Relaxed point defects in HgCu2ZnSnLi2SiS8 (P2)

Each is one defect in a periodic cell, named by the atoms that it adds and removes. Nearby atoms may have rearranged, and its site needn't be the most stable one. Unless it was free, the lattice is the bulk crystal's, which may come from another functional.

One S vacancy (Cu8Hg4Li8S31Si4Sn4Zn4, charge +2), relaxed in r2SCAN:
63
Lattice="-11.1415 0 -0.0299 -5.5707 -10.5733 -0.015 -5.5601 0 11.0388" pbc="T T T"
Si -8.363 -2.603 -0.019
Li -8.378 -7.645 0.068
S -4.084 -3.789 1.223
S -9.732 -3.711 1.186
S -7.143 -1.399 1.249
S -12.463 -6.311 1.33
S -1.639 -1.379 1.315
S -6.936 -6.175 1.419
S -9.642 -9.141 1.463
Zn -13.839 -4.966 2.643
Cu -8.396 -10.565 2.722
Sn -11.128 -7.741 2.736
Zn -8.479 -4.904 2.718
Li -5.579 -2.585 2.728
Li -11.176 -2.528 2.742
Cu -7.931 -0.369 3.03
Sn -6.094 -7.156 3.406
S -12.685 -9.139 3.963
S -7.082 -9.228 4.053
S -15.116 -6.384 4.065
S -9.75 -6.314 4.126
S -3.935 -1.418 4.131
S -12.601 -3.796 4.243
S -9.498 -1.464 4.181
S -7.069 -3.795 4.277
Cu -5.545 -5.221 5.332
Si -13.924 -2.62 5.449
Cu -11.114 -5.06 5.477
Hg -5.61 -0.039 5.461
Li -13.868 -7.796 5.58
Li -8.456 -7.81 5.594
Si -8.344 -2.626 5.566
Hg -11.07 -0.01 5.576
S -15.238 -3.863 6.624
S -9.644 -3.827 6.752
S -12.76 -1.464 6.815
S -12.472 -6.306 6.858
S -6.925 -6.343 6.869
S -7.172 -1.434 6.894
S -15.168 -9.185 7.023
S -9.718 -9.223 7.015
Cu -19.439 -10.569 8.147
Sn -16.677 -7.751 8.247
Zn -13.936 -5.064 8.207
Li -16.678 -2.696 8.19
Sn -11.143 -7.744 8.264
Zn -8.35 -5.048 8.276
Li -11.165 -2.649 8.27
Cu -8.291 -0.009 8.332
S -18.213 -9.167 9.471
S -12.668 -9.078 9.605
S -15.342 -6.296 9.627
S -9.516 -1.453 9.644
S -15.004 -1.432 9.573
S -9.784 -6.318 9.671
S -12.672 -3.839 9.799
S -7.064 -3.8 9.811
Hg -5.756 -0.314 10.608
Li -19.321 -7.587 10.849
Hg -16.632 -10.508 10.922
Cu -16.693 -5.047 10.976
Cu -11.128 -5.024 11.011
Si -8.369 -2.605 11.025

One S vacancy (Cu8Hg4Li8S31Si4Sn4Zn4), loosely relaxed in r2SCAN:
63
Lattice="-11.1415 0 -0.0299 -5.5707 -10.5733 -0.015 -5.5601 0 11.0388" pbc="T T T"
Cu -11.133 -5.022 -0.03
Si -2.74 -2.562 -0.001
Si -8.396 -2.531 0.03
Hg -16.362 -9.992 0.461
S -9.655 -3.779 1.236
S -4.052 -3.802 1.182
S -12.498 -6.325 1.322
S -6.971 -6.326 1.32
S -7.102 -1.426 1.33
S -1.545 -1.353 1.275
S -9.626 -9.184 1.49
Sn -5.54 -7.998 2.428
Sn -11.138 -7.765 2.714
Zn -13.977 -5.097 2.704
Zn -8.355 -5.092 2.729
Li -5.552 -2.697 2.747
Li -11.217 -2.612 2.717
Cu -2.734 -0.054 2.742
Cu -7.993 -0.339 3.037
S -15.435 -6.459 3.922
S -7.071 -9.158 3.98
S -12.707 -9.125 3.986
S -9.815 -6.315 4.122
S -3.965 -1.452 4.127
S -9.556 -1.466 4.178
S -12.687 -3.84 4.253
S -7.085 -3.842 4.285
Cu -5.536 -5.167 5.415
Hg -16.74 -10.504 5.489
Li -14.019 -7.681 5.465
Li -8.352 -7.729 5.471
Cu -11.165 -5.059 5.494
Si -13.966 -2.627 5.476
Si -8.365 -2.646 5.522
Hg -5.578 -0.025 5.476
S -15.267 -3.832 6.689
S -9.661 -3.832 6.746
S -12.817 -1.429 6.831
S -7.197 -1.437 6.844
S -12.535 -6.309 6.867
S -6.92 -6.331 6.874
S -15.175 -9.183 7.009
S -9.667 -9.164 6.969
Sn -16.692 -7.749 8.233
Cu -14.015 -0.061 8.249
Sn -11.179 -7.763 8.25
Zn -13.952 -5.034 8.252
Zn -8.331 -5.049 8.272
Li -11.167 -2.595 8.256
Cu -8.287 -0.009 8.309
Li -5.519 -2.489 8.35
S -18.215 -9.186 9.467
S -12.543 -9.218 9.594
S -15.36 -6.309 9.643
S -9.825 -6.289 9.63
S -9.5 -1.442 9.655
S -7.04 -3.785 9.791
S -12.713 -3.73 9.788
S -15.164 -1.187 9.904
Li -19.369 -7.595 10.816
Hg -16.643 -10.521 10.955
Li -13.926 -7.741 10.977
Cu -11.177 -5.014 11.013

One S vacancy (Cu8Hg4Li8S31Si4Sn4Zn4, charge -2), relaxed in r2SCAN:
63
Lattice="-11.1415 0 -0.0299 -5.5707 -10.5733 -0.015 -5.5601 0 11.0388" pbc="T T T"
Li -14.051 -7.759 0.013
Cu -5.638 -5.085 -0.004
Si -2.803 -2.588 0.004
Hg -15.656 -10.416 1.041
S -4.086 -3.849 1.192
S -9.695 -3.745 1.182
S -1.621 -1.338 1.178
S -12.557 -6.322 1.333
S -7.084 -6.245 1.342
S -7.076 -1.58 1.263
S -9.675 -9.179 1.473
Sn -5.266 -7.694 2.308
Li -11.226 -2.468 2.635
Sn -11.187 -7.762 2.704
Zn -8.425 -5.028 2.717
Cu -2.693 -0.011 2.7
Zn -13.97 -5.046 2.792
Li -5.543 -2.737 2.783
Cu -8.152 -0.326 2.801
S -6.952 -9.043 3.786
S -12.754 -9.193 3.91
S -9.859 -6.315 4.116
S -15.395 -6.246 4.141
S -3.943 -1.409 4.115
S -9.546 -1.46 4.201
S -7.127 -3.825 4.321
S -12.63 -3.749 4.255
Hg -16.747 -10.345 5.34
Li -8.293 -7.756 5.36
Li -14.036 -7.717 5.461
Cu -11.191 -5.06 5.509
Cu -5.585 -5.028 5.548
Si -13.925 -2.554 5.481
Hg -5.596 -0.002 5.47
Si -8.388 -2.62 5.555
S -15.222 -3.738 6.725
S -9.678 -3.838 6.767
S -12.747 -1.336 6.774
S -9.663 -9.138 6.928
S -12.536 -6.364 6.856
S -6.947 -6.332 6.888
S -7.218 -1.402 6.868
S -15.216 -9.193 7.058
Zn -13.951 -5.065 8.216
Li -11.201 -2.578 8.216
Cu -13.976 -0.017 8.223
Sn -16.738 -7.753 8.267
Sn -11.217 -7.839 8.295
Zn -8.387 -5.102 8.296
Li -5.583 -2.533 8.35
Cu -13.846 -10.538 8.385
S -18.274 -9.157 9.527
S -9.838 -6.356 9.643
S -15.37 -6.316 9.644
S -9.553 -1.468 9.631
S -12.453 -9.292 9.684
S -12.643 -3.834 9.722
S -15.097 -1.393 9.678
S -7.104 -3.821 9.783
Si -13.94 -2.62 10.922
Hg -16.691 -10.564 10.963
Li -13.864 -7.78 10.978
Cu -16.731 -5.039 11.005

One S vacancy (Cu8Hg4Li8S31Si4Sn4Zn4, charge +1, atomic moments summing to 0.8 μB), loosely relaxed in r2SCAN:
63
Lattice="-11.1415 0 -0.0299 -5.5707 -10.5733 -0.015 -5.5601 0 11.0388" pbc="T T T"
Li -8.372 -7.666 0.085
S -4.069 -3.823 1.218
S -9.735 -3.68 1.185
S -12.446 -6.301 1.325
S -6.965 -6.208 1.349
S -7.138 -1.402 1.256
S -1.657 -1.408 1.308
S -9.653 -9.166 1.471
Sn -11.129 -7.743 2.739
Zn -13.867 -5.023 2.699
Zn -8.442 -4.927 2.654
Li -5.584 -2.639 2.714
Cu -2.881 -0.084 2.718
Li -11.168 -2.496 2.76
Cu -7.92 -0.374 3.042
Sn -6.29 -7.033 3.552
S -7.116 -9.335 3.971
S -12.678 -9.144 3.981
S -15.135 -6.408 4.043
S -9.752 -6.31 4.11
S -3.969 -1.487 4.143
S -12.588 -3.778 4.239
S -9.499 -1.439 4.204
S -7.075 -3.78 4.284
Cu -5.49 -5.148 5.389
Hg -16.675 -10.45 5.485
Li -8.409 -7.862 5.54
Cu -11.113 -5.058 5.471
Si -13.898 -2.618 5.472
Hg -5.589 -0.047 5.455
Li -13.908 -7.761 5.552
Si -8.344 -2.615 5.562
S -15.198 -3.842 6.672
S -9.633 -3.834 6.753
S -12.724 -1.441 6.804
S -12.47 -6.309 6.857
S -6.904 -6.341 6.891
S -7.161 -1.436 6.899
S -15.165 -9.183 7.037
S -9.703 -9.217 7.006
Cu -19.416 -10.561 8.136
Zn -13.911 -5.059 8.229
Li -16.663 -2.679 8.198
Li -11.155 -2.634 8.244
Sn -16.667 -7.741 8.262
Sn -11.141 -7.746 8.258
Zn -8.341 -5.069 8.268
Cu -8.293 -0.021 8.328
S -18.209 -9.156 9.485
S -12.669 -9.083 9.594
S -15.318 -6.301 9.646
S -9.517 -1.464 9.644
S -15 -1.394 9.579
S -9.791 -6.316 9.663
S -12.656 -3.8 9.789
S -7.057 -3.806 9.794
Hg -5.776 -0.313 10.627
Hg -16.632 -10.51 10.923
Li -19.333 -7.574 10.867
Cu -16.676 -5.037 10.973
Cu -11.135 -5.03 11.018
Si -13.922 -2.588 11.011
Si -8.373 -2.634 11.018

One S vacancy (Cu16Hg8Li16S63Si8Sn8Zn8, charge -1, atomic moments summing to 0.7 μB), loosely relaxed in r2SCAN:
127
Lattice="-0.0106 10.5733 -11.0537 0.0106 10.5733 11.0537 11.1415 10.5733 0.0299" pbc="T T T"
Hg 1.011 10.979 -10.161
S 7.072 17.359 -9.805
S 9.602 19.818 -9.79
S 4.175 14.842 -9.652
Sn 5.54 13.386 -8.291
Zn 8.332 16.106 -8.269
Li 11.065 18.573 -8.329
Cu 8.444 21.115 -8.312
S 3.97 11.966 -7.08
S 9.666 22.641 -7.096
S 6.894 14.818 -6.888
S 1.317 14.856 -6.89
S 7.229 19.736 -6.881
S 1.568 9.128 -6.849
S 9.642 17.329 -6.728
S 4.076 17.373 -6.728
Hg 11.068 21.289 -5.566
Si 2.761 7.968 -5.502
Hg 5.542 10.626 -5.506
Li 2.728 13.448 -5.534
Li 8.341 13.416 -5.484
Cu 5.568 16.098 -5.506
Cu 11.125 16.07 -5.478
Si 8.363 18.548 -5.511
Hg 5.583 21.125 -5.533
S 1.484 6.757 -4.277
S 7.076 17.346 -4.28
S 1.469 17.388 -4.258
S 3.933 9.157 -4.165
S 3.93 19.747 -4.151
S 9.542 19.736 -4.181
S 4.213 14.821 -4.149
S 9.79 14.8 -4.098
S 9.777 25.42 -4.114
S 1.49 11.979 -4.014
S 7.088 11.959 -3.966
S 7.08 22.569 -4.031
Li -0.003 7.989 -2.772
Sn -0.003 13.406 -2.762
Zn 2.78 16.094 -2.773
Li 5.568 18.547 -2.764
Cu 8.377 21.136 -2.771
Zn 2.763 5.501 -2.727
Li 5.563 7.974 -2.738
Cu 2.787 10.56 -2.739
Sn 11.082 13.315 -2.66
Sn 5.575 13.393 -2.737
Zn 8.364 16.078 -2.742
Cu 2.725 21.11 -2.727
Cu 8.446 10.639 -2.599
S 4.072 11.985 -1.466
S 4.066 22.561 -1.495
S 9.634 22.565 -1.464
S 1.328 4.245 -1.361
S 1.361 14.844 -1.37
S 7.215 19.726 -1.36
S 6.92 25.426 -1.35
S 1.627 9.145 -1.339
S 7.203 9.133 -1.345
S 9.861 11.835 -1.278
S 6.948 14.814 -1.347
S 4.066 6.772 -1.209
S 4.086 17.325 -1.245
S 9.651 17.358 -1.222
S 1.603 19.819 -1.204
S 9.65 27.933 -1.196
Li 2.826 2.9 -0.053
Cu 5.571 5.529 0.037
Si 2.781 7.964 0.027
Hg 0.004 10.579 0.003
Hg 5.614 10.559 0.015
Li 2.793 13.437 0.015
Li 8.438 13.351 -0.013
Cu 0.007 16.113 0.001
Cu 5.584 16.081 0.002
Si 2.799 18.535 -0.029
Si 8.359 18.54 0.009
Hg 5.601 21.163 -0.029
Li 8.359 24.021 0.026
Si 8.403 8.024 0.057
Cu 11.111 16.08 0.054
S 1.492 6.763 1.244
S 1.519 17.351 1.229
S 7.07 17.35 1.235
S 4.051 19.647 1.329
S 3.946 9.156 1.365
S 4.227 14.842 1.394
S 9.731 14.853 1.394
S 9.51 19.726 1.372
S 9.793 25.422 1.41
S 1.506 11.993 1.505
S 7.082 11.977 1.524
S 7.075 22.565 1.514
Sn 0.173 2.761 2.52
Zn 2.754 5.526 2.836
Li 5.59 7.981 2.777
Cu 2.793 10.561 2.78
Sn 5.59 13.389 2.773
Zn 2.787 16.101 2.766
Zn 8.366 16.082 2.788
Li 5.613 18.491 2.813
Li 11.135 18.534 2.797
Cu 2.953 20.876 2.84
Cu 8.358 21.129 2.788
Sn 11.14 23.971 2.802
S 4.077 11.993 4.051
S 9.644 22.557 4.064
S 1.624 9.151 4.186
S 1.357 14.842 4.152
S 6.913 14.852 4.176
S 7.185 19.742 4.208
S 4.062 17.344 4.327
S 9.634 17.362 4.338
Cu 0.011 5.537 5.54
Li 2.788 13.438 5.537
Li 8.398 13.431 5.502
Si 2.785 7.982 5.552
Hg 0.017 10.583 5.56
Cu 5.572 16.101 5.555
Si 8.358 18.567 5.565
S 7.074 17.356 6.785
S 4.222 14.844 6.931
S 9.5 19.762 6.919
S 1.515 12.007 7.026
Sn 5.595 13.401 8.299
Zn 8.376 16.123 8.334
Li 0.008 8.1 8.388

One S vacancy (Cu8Hg4Li8S31Si4Sn4Zn4, charge +2), relaxed in HSE06:
63
Lattice="-11.1415 0 -0.0299 -5.5707 -10.5733 -0.015 -5.5601 0 11.0388" pbc="T T T"
Si -8.364 -2.605 -0.021
Li -8.388 -7.655 0.062
S -4.078 -3.766 1.23
S -9.727 -3.701 1.189
S -7.14 -1.409 1.236
S -12.476 -6.342 1.341
S -1.631 -1.395 1.306
S -9.663 -9.129 1.446
S -6.953 -6.195 1.433
Zn -13.845 -4.965 2.641
Cu -8.386 -10.548 2.72
Sn -11.126 -7.749 2.734
Zn -8.498 -4.907 2.728
Li -5.583 -2.585 2.73
Li -11.181 -2.536 2.744
Cu -7.952 -0.337 3.011
Sn -6.062 -7.2 3.358
S -12.648 -9.124 3.994
S -7.053 -9.194 4.098
S -15.137 -6.405 4.078
S -9.752 -6.343 4.113
S -3.944 -1.42 4.139
S -12.617 -3.788 4.239
S -9.508 -1.475 4.189
S -7.083 -3.801 4.27
Cu -5.54 -5.207 5.346
Si -13.928 -2.614 5.444
Cu -11.12 -5.064 5.479
Hg -5.597 -0.045 5.47
Li -13.863 -7.804 5.592
Li -8.467 -7.803 5.601
Si -8.341 -2.629 5.561
Hg -11.053 -0.042 5.6
S -15.222 -3.843 6.628
S -9.637 -3.815 6.752
S -12.753 -1.465 6.799
S -6.926 -6.369 6.862
S -12.48 -6.33 6.878
S -7.162 -1.441 6.871
S -15.195 -9.159 7.012
S -9.738 -9.202 7.003
Cu -19.433 -10.552 8.151
Sn -16.686 -7.744 8.244
Zn -13.937 -5.054 8.213
Li -16.678 -2.694 8.181
Cu -13.859 -10.566 8.311
Sn -11.136 -7.737 8.267
Zn -8.343 -5.049 8.268
Li -11.165 -2.646 8.264
S -18.178 -9.149 9.488
S -12.632 -9.058 9.623
S -15.34 -6.317 9.615
S -15.011 -1.437 9.588
S -9.771 -6.337 9.659
S -9.521 -1.457 9.652
S -12.676 -3.821 9.796
S -7.072 -3.783 9.8
Hg -5.768 -0.323 10.616
Li -19.312 -7.587 10.836
Hg -16.632 -10.53 10.929
Cu -16.7 -5.051 10.977
Cu -11.116 -5.019 11.01
Si -8.367 -2.603 11.019

One S vacancy (Cu8Hg4Li8S31Si4Sn4Zn4, charge +1, atomic moments summing to 0.7 μB), loosely relaxed in HSE06:
63
Lattice="-11.1415 0 -0.0299 -5.5707 -10.5733 -0.015 -5.5601 0 11.0388" pbc="T T T"
Cu -5.573 -5.033 -0.015
Li -8.373 -7.676 0.084
S -4.062 -3.8 1.22
S -9.738 -3.666 1.187
S -7.136 -1.412 1.242
S -12.464 -6.326 1.335
S -1.645 -1.424 1.303
S -6.982 -6.231 1.361
S -9.675 -9.147 1.46
Sn -11.128 -7.742 2.74
Zn -13.879 -5.021 2.699
Zn -8.453 -4.925 2.654
Li -5.59 -2.641 2.715
Cu -2.869 -0.062 2.72
Li -11.171 -2.506 2.773
Cu -7.934 -0.349 3.031
Sn -6.298 -7.019 3.554
S -7.074 -9.294 3.979
S -12.642 -9.126 4.006
S -15.138 -6.44 4.041
S -9.739 -6.334 4.098
S -3.98 -1.485 4.149
S -12.606 -3.774 4.238
S -9.506 -1.45 4.223
S -7.081 -3.792 4.272
Cu -5.476 -5.14 5.4
Hg -16.669 -10.472 5.495
Li -8.417 -7.87 5.539
Cu -11.114 -5.065 5.47
Si -13.902 -2.609 5.465
Hg -5.584 -0.053 5.462
Li -13.908 -7.769 5.561
Si -8.335 -2.631 5.553
S -15.182 -3.817 6.679
S -9.627 -3.822 6.753
S -12.718 -1.449 6.792
S -6.91 -6.368 6.879
S -12.476 -6.335 6.872
S -7.159 -1.444 6.876
S -15.201 -9.155 7.036
S -9.732 -9.2 6.996
Cu -19.415 -10.552 8.137
Zn -13.91 -5.054 8.229
Li -16.667 -2.675 8.192
Li -11.155 -2.633 8.238
Sn -16.678 -7.726 8.266
Sn -11.127 -7.737 8.255
Zn -8.335 -5.072 8.26
Cu -8.29 -0.006 8.322
S -18.181 -9.137 9.494
S -12.634 -9.06 9.604
S -15.305 -6.321 9.638
S -15.002 -1.409 9.601
S -9.776 -6.333 9.657
S -9.521 -1.472 9.652
S -12.658 -3.789 9.782
S -7.066 -3.794 9.785
Hg -5.783 -0.324 10.634
Hg -16.634 -10.531 10.925
Li -19.328 -7.579 10.859
Cu -16.681 -5.043 10.973
Si -13.917 -2.602 11.015
Si -8.367 -2.633 11.012

One S vacancy (Cu8Hg4Li8S31Si4Sn4Zn4), relaxed in HSE06:
63
Lattice="-11.1415 0 -0.0299 -5.5707 -10.5733 -0.015 -5.5601 0 11.0388" pbc="T T T"
Si -2.731 -2.554 -0.001
Si -8.4 -2.53 0.035
Hg -16.359 -10.014 0.456
S -9.648 -3.768 1.243
S -4.04 -3.779 1.184
S -12.502 -6.352 1.334
S -6.973 -6.349 1.319
S -7.097 -1.43 1.313
S -1.538 -1.354 1.269
S -9.654 -9.164 1.469
Sn -5.572 -7.999 2.433
Sn -11.141 -7.767 2.713
Zn -13.977 -5.092 2.7
Zn -8.352 -5.092 2.729
Li -5.553 -2.689 2.742
Li -11.226 -2.616 2.714
Cu -2.738 -0.048 2.747
Cu -8.001 -0.319 3.027
S -15.421 -6.51 3.888
S -12.666 -9.113 4.01
S -7.05 -9.148 3.996
S -9.813 -6.342 4.107
S -3.981 -1.457 4.148
S -9.57 -1.475 4.188
S -12.702 -3.828 4.254
S -7.09 -3.828 4.278
Cu -5.528 -5.183 5.404
Hg -16.74 -10.527 5.492
Li -14.015 -7.697 5.466
Li -8.353 -7.733 5.47
Cu -11.167 -5.062 5.496
Si -13.971 -2.625 5.481
Si -8.361 -2.639 5.516
Hg -5.573 -0.027 5.488
S -15.27 -3.811 6.698
S -9.651 -3.811 6.746
S -12.808 -1.435 6.819
S -7.19 -1.439 6.831
S -6.923 -6.357 6.885
S -12.542 -6.339 6.882
S -15.209 -9.17 6.995
S -9.693 -9.139 6.954
Sn -16.694 -7.753 8.235
Cu -13.85 -10.567 8.303
Sn -11.178 -7.764 8.253
Zn -13.958 -5.032 8.25
Zn -8.332 -5.047 8.27
Li -11.166 -2.595 8.256
Cu -14.016 -0.046 8.252
Li -5.525 -2.472 8.363
S -18.183 -9.17 9.486
S -12.502 -9.199 9.616
S -15.354 -6.338 9.631
S -9.815 -6.315 9.623
S -9.505 -1.449 9.666
S -7.047 -3.77 9.785
S -12.727 -3.709 9.781
S -15.17 -1.174 9.945
Li -19.345 -7.583 10.799
Hg -16.639 -10.545 10.954
Li -13.92 -7.751 10.972
Cu -16.693 -5.026 11.007
Cu -11.178 -5.008 11.009

One S vacancy (Cu8Hg4Li8S31Si4Sn4Zn4, charge -1, atomic moments summing to 0.7 μB), relaxed in HSE06:
63
Lattice="-11.1415 0 -0.0299 -5.5707 -10.5733 -0.015 -5.5601 0 11.0388" pbc="T T T"
Cu -5.608 -5.06 -0.01
Si -2.756 -2.565 0.005
Hg -15.774 -10.199 0.809
S -9.652 -3.769 1.201
S -4.056 -3.798 1.192
S -1.562 -1.345 1.21
S -12.547 -6.343 1.338
S -7.005 -6.324 1.339
S -7.1 -1.504 1.266
S -9.685 -9.163 1.46
Sn -5.441 -7.852 2.487
Sn -11.177 -7.769 2.699
Zn -8.383 -5.075 2.715
Li -11.241 -2.565 2.657
Cu -2.717 -0.035 2.715
Zn -13.982 -5.057 2.754
Li -5.55 -2.697 2.756
Cu -8.205 -0.268 2.8
S -12.716 -9.161 3.93
S -7.029 -9.096 3.943
S -15.401 -6.346 4.066
S -9.845 -6.343 4.095
S -3.97 -1.435 4.144
S -9.599 -1.455 4.176
S -12.672 -3.781 4.259
S -7.126 -3.799 4.28
Hg -16.751 -10.441 5.447
Li -8.358 -7.737 5.439
Li -14.004 -7.72 5.467
Cu -11.186 -5.072 5.507
Cu -5.573 -5.055 5.497
Si -13.95 -2.587 5.484
Si -8.398 -2.611 5.509
Hg -5.598 -0.007 5.465
S -9.666 -3.81 6.742
S -15.246 -3.746 6.733
S -12.776 -1.396 6.799
S -7.229 -1.403 6.815
S -9.703 -9.133 6.928
S -12.534 -6.384 6.886
S -6.944 -6.346 6.888
S -15.22 -9.17 7.028
Sn -16.72 -7.745 8.246
Zn -13.954 -5.06 8.223
Li -11.179 -2.591 8.232
Cu -14.006 -0.032 8.23
Sn -11.202 -7.829 8.298
Zn -8.367 -5.061 8.279
Cu -13.825 -10.525 8.378
Li -5.587 -2.476 8.351
S -18.21 -9.157 9.501
S -15.35 -6.352 9.634
S -9.813 -6.348 9.623
S -12.413 -9.272 9.698
S -12.669 -3.794 9.742
S -9.527 -1.467 9.651
S -7.079 -3.789 9.779
S -15.126 -1.324 9.801
Hg -16.658 -10.566 10.943
Li -19.458 -7.668 10.903
Li -13.861 -7.802 10.966
Cu -16.715 -5.041 10.996
Si -13.934 -2.603 10.977

One S vacancy (Cu8Hg4Li8S31Si4Sn4Zn4, charge -2), loosely relaxed in HSE06:
63
Lattice="-11.1415 0 -0.0299 -5.5707 -10.5733 -0.015 -5.5601 0 11.0388" pbc="T T T"
Li -14.049 -7.768 0.016
Cu -5.641 -5.089 -0.004
Cu -11.171 -5.04 -0.03
Si -2.805 -2.586 0.008
Hg -15.675 -10.434 1.017
S -4.076 -3.844 1.196
S -9.683 -3.726 1.182
S -7.07 -1.593 1.248
S -1.615 -1.345 1.166
S -12.574 -6.342 1.348
S -7.09 -6.265 1.351
S -9.702 -9.157 1.454
Sn -5.273 -7.686 2.323
Li -11.223 -2.463 2.625
Cu -8.259 -10.572 2.688
Sn -11.194 -7.767 2.702
Zn -8.428 -5.024 2.716
Zn -13.965 -5.033 2.802
Li -5.542 -2.738 2.778
Cu -8.142 -0.306 2.796
S -6.928 -9.016 3.791
S -12.709 -9.179 3.942
S -15.385 -6.272 4.122
S -9.855 -6.341 4.103
S -3.955 -1.415 4.136
S -9.552 -1.46 4.21
S -7.137 -3.809 4.316
S -12.624 -3.723 4.253
Hg -16.75 -10.367 5.327
Li -8.296 -7.766 5.359
Li -14.037 -7.721 5.461
Cu -11.192 -5.062 5.513
Cu -5.579 -5.033 5.54
Si -13.929 -2.56 5.482
Hg -5.594 -0.014 5.482
Si -8.389 -2.612 5.553
S -15.22 -3.721 6.736
S -9.665 -3.821 6.772
S -12.736 -1.345 6.75
S -9.692 -9.118 6.92
S -12.541 -6.394 6.869
S -6.953 -6.359 6.896
S -7.208 -1.413 6.861
S -15.253 -9.179 7.037
Zn -13.947 -5.061 8.214
Li -11.204 -2.577 8.212
Cu -13.973 -0.012 8.223
Sn -16.736 -7.758 8.274
Sn -11.221 -7.841 8.291
Zn -8.386 -5.101 8.3
Cu -13.845 -10.526 8.387
Li -5.585 -2.53 8.362
S -18.242 -9.141 9.543
S -9.826 -6.384 9.638
S -15.362 -6.336 9.631
S -9.56 -1.48 9.64
S -12.434 -9.27 9.696
S -12.648 -3.82 9.719
S -15.107 -1.395 9.692
S -7.115 -3.806 9.785
Si -13.943 -2.615 10.916
Li -13.86 -7.781 10.979
Hg -11.121 -0.012 10.979
